Relaxed structures from a DFT study of gaseous ZnMe(dmae); name: (2-dimethylaminoethoxo)(methyl)zinc

They can include metastable forms and fragments. An ion may have rearranged or come apart. Learned potentials proposed many of the starting structures.

The neutral form of ZnMe(dmae) (5 C, 13 H, 1 N, 1 O and 1 Zn atoms, singlet), relaxed in ωB97X-D3(BJ):
21
pbc="F F F"
Zn -0.116 -1.448 -0.72
C 1.545 -2.276 -1.318
H 1.382 -3.218 -1.863
H 2.1 -1.597 -1.988
H 2.203 -2.496 -0.46
O -1.93 -1.242 -0.458
C -2.312 -0.041 0.133
C -1.203 0.529 1.028
N 0.09 0.502 0.319
C 1.231 0.592 1.228
C 0.171 1.528 -0.723
H -2.596 0.717 -0.63
H -3.21 -0.179 0.768
H -1.098 -0.119 1.912
H -1.442 1.553 1.379
H 2.165 0.482 0.658
H 1.181 -0.22 1.968
H 1.254 1.559 1.766
H 0.132 2.547 -0.293
H 1.114 1.414 -1.277
H -0.663 1.415 -1.429

The cation of ZnMe(dmae) (5 C, 13 H, 1 N, 1 O and 1 Zn atoms, charge +1, doublet), relaxed in ωB97X-D3(BJ):
21
pbc="F F F"
Zn 0.611 -2.277 -1.315
C 0.894 -3.982 -2.139
H 0.351 -4.768 -1.593
H 0.539 -3.971 -3.181
H 1.966 -4.235 -2.139
O 0.248 -0.674 -0.535
C 1.141 0.308 -0.16
C 0.416 1.695 -0.097
N -0.665 1.634 0.842
C -1.954 1.192 0.376
C -0.409 1.717 2.262
H 1.593 0.115 0.833
H 1.97 0.466 -0.878
H 0.013 1.93 -1.091
H 1.136 2.463 0.224
H -1.8 0.18 -0.049
H -2.297 1.851 -0.437
H -2.679 1.174 1.198
H -1.175 2.353 2.732
H -0.492 0.704 2.698
H 0.592 2.123 2.448
